Relaxed surfaces of LuOF (F-43m)

Miller indices refer to the conventional cell with roughly a = 5.3 Å. A slab's termination, or an adsorbate's site, needn't be the most stable one. Unless it was free, the lattice is the bulk crystal's, which may come from another functional.

A (110) slab (16 F, 16 Lu and 16 O atoms), relaxed in r2SCAN:
48
Lattice="3.7357 0 0 0 10.5661 0 0 0 30.1827" pbc="T T F"
F 1.868 9.007 7.479
O 1.868 1.125 7.83
Lu 0 0.011 7.88
F 0 6.689 9.171
Lu 1.868 2.633 9.542
Lu 1.868 7.998 9.534
F 0 1.266 9.615
O 0 3.802 9.569
O 0 9.277 9.561
Lu 0 5.294 11.133
O 1.868 6.645 11.215
O 1.868 1.357 11.439
F 1.868 4.035 11.389
F 1.868 9.28 11.35
Lu 0 0.054 11.489
F 0 6.605 13.107
Lu 1.868 2.713 13.244
O 0 3.979 13.218
Lu 1.868 7.922 13.213
O 0 9.25 13.245
F 0 1.347 13.308
Lu 0 5.311 15.01
O 1.868 6.633 15.019
F 1.868 3.996 15.117
F 1.868 9.279 15.065
Lu 0 0.028 15.172
O 1.868 1.35 15.163
O 0 3.967 16.937
F 0 6.63 16.875
Lu 1.868 7.996 16.939
Lu 1.868 2.639 16.97
O 0 9.262 16.964
F 0 1.322 17.075
Lu 0 5.337 18.694
O 1.868 6.64 18.744
F 1.868 3.997 18.833
F 1.868 9.318 18.793
Lu 0 0.011 19.049
O 1.868 1.362 18.967
Lu 1.868 2.715 20.649
O 0 3.994 20.622
F 0 6.549 20.567
Lu 1.868 7.916 20.641
O 0 9.085 20.614
F 0 1.406 21.012
Lu 0 5.294 22.303
O 1.868 6.408 22.352
F 1.868 3.724 22.704

A (110) slab (8 F, 8 Lu and 8 O atoms), relaxed in r2SCAN:
24
Lattice="3.7357 0 0 0 5.283 0 0 0 28.3148" pbc="T T F"
F 1.868 3.887 7.37
Lu 0 0.027 7.817
O 1.868 1.138 7.808
Lu 1.868 2.663 9.368
O 0 3.995 9.457
F 0 1.388 9.556
F 1.868 3.958 11.311
Lu 0 0.031 11.405
O 1.868 1.321 11.377
F 0 1.351 13.245
Lu 1.868 2.666 13.193
O 0 3.99 13.216
Lu 0 0.024 15.122
O 1.868 1.348 15.099
F 1.868 3.992 15.07
Lu 1.868 2.673 16.91
O 0 3.963 16.938
F 0 1.317 17.004
F 1.868 4.03 18.759
Lu 0 0.021 18.947
O 1.868 1.353 18.858
Lu 1.868 2.668 20.498
O 0 3.78 20.507
F 0 1.246 20.945

A (331) slab (10 F, 10 Lu and 10 O atoms), relaxed in r2SCAN with the first 12 atoms held:
30
Lattice="3.7357 0 0 1.8678 8.1417 0 0 0 26.7541" pbc="T T F"
O 1.868 2.143 11.256
Lu 3.736 0.857 11.559
F 3.736 7.713 11.862
O 3.736 5.142 12.468
Lu 1.868 3.857 12.771
F 3.736 2.571 13.074
O 0 0 13.68
Lu 3.736 6.856 13.983
F 1.868 5.571 14.286
O 1.868 3 14.892
Lu 3.736 1.714 15.195
F 1.868 0.429 15.498
O 1.868 1.305 7.779
F 3.736 6.847 7.968
Lu 3.736 0.164 8.064
O 3.736 4.182 8.955
Lu 1.868 3.036 9.143
F 3.736 1.71 9.534
O 1.868 7.31 9.975
Lu 3.736 5.961 10.138
F 1.868 4.791 10.696
O 3.736 5.983 16.206
Lu 1.868 4.688 16.457
F 3.736 3.422 16.699
O 3.736 0.821 17.277
Lu 3.736 7.681 17.55
F 1.868 6.499 18.186
O 1.868 3.474 18.438
Lu 3.736 2.423 18.65
F 1.868 0.925 19.364

A (111) slab (5 F, 5 Lu and 5 O atoms), relaxed in r2SCAN with the first 5 atoms held:
15
Lattice="3.7357 0 0 -1.8678 3.2352 0 0 0 28.9657" pbc="T T F"
F 1.868 1.078 12.195
O 0 2.157 13.72
Lu 1.868 1.078 14.483
F 0 0 15.245
O 1.868 1.078 16.77
O 1.868 1.078 7.603
Lu 0 0 8.178
F 0 2.157 9.092
O 0 0 10.617
Lu 0 2.157 11.251
Lu 0 0 17.407
F 0 2.157 18.33
O 0 0 19.87
Lu 0 2.157 20.5
F 1.868 1.078 21.555

A (211) slab (20 F, 20 Lu and 20 O atoms), relaxed in r2SCAN with the first 18 atoms held:
60
Lattice="7.4713 0 0 3.7357 9.1505 0 0 0 26.0239" pbc="T T F"
Lu 1.868 0 11.934
Lu 5.603 0 11.934
O 1.868 2.288 11.934
O 5.603 2.288 11.934
F 5.603 6.863 11.934
F 9.339 6.863 11.934
F 3.736 0.763 13.012
F 7.471 0.763 13.012
Lu 3.736 3.05 13.012
Lu 7.471 3.05 13.012
O 3.736 5.338 13.012
O 7.471 5.338 13.012
F 1.868 3.813 14.09
F 5.603 3.813 14.09
Lu 5.603 6.1 14.09
Lu 9.339 6.1 14.09
O 5.603 8.388 14.09
O 9.339 8.388 14.09
F 5.603 4.179 7.466
O 5.603 8.411 7.721
Lu 5.603 6.249 7.909
F 9.339 9.01 7.897
F 3.631 6.784 8.516
F 7.576 6.784 8.516
Lu 3.838 9.139 8.721
Lu 7.369 9.139 8.721
O 3.801 2.097 8.965
O 7.406 2.097 8.965
Lu 5.603 3.138 9.558
O 5.603 5.452 9.812
F 1.868 0.682 9.865
Lu 1.868 2.994 9.86
O 9.339 5.141 10.012
Lu 3.644 6.046 10.825
Lu 7.563 6.046 10.825
O 3.631 8.423 10.771
O 7.576 8.423 10.771
F 3.843 3.819 10.874
F 7.364 3.819 10.874
F 3.782 6.794 15.149
F 7.425 6.794 15.149
Lu 0.052 0.023 15.231
Lu 3.683 0.023 15.231
O 3.715 2.311 15.223
O 7.492 2.311 15.223
F 5.603 0.749 16.106
Lu 1.868 3.029 16.173
O 9.339 5.36 16.152
F 1.868 0.816 16.415
Lu 5.603 2.996 16.573
O 5.603 5.382 16.559
Lu 3.605 6.069 17.206
Lu 7.602 6.069 17.206
O 3.547 8.193 17.244
O 7.66 8.193 17.244
F 3.523 3.829 17.557
F 7.684 3.829 17.557
Lu 9.339 9.045 18.159
O 5.603 1.908 18.309
F 9.339 6.476 18.674
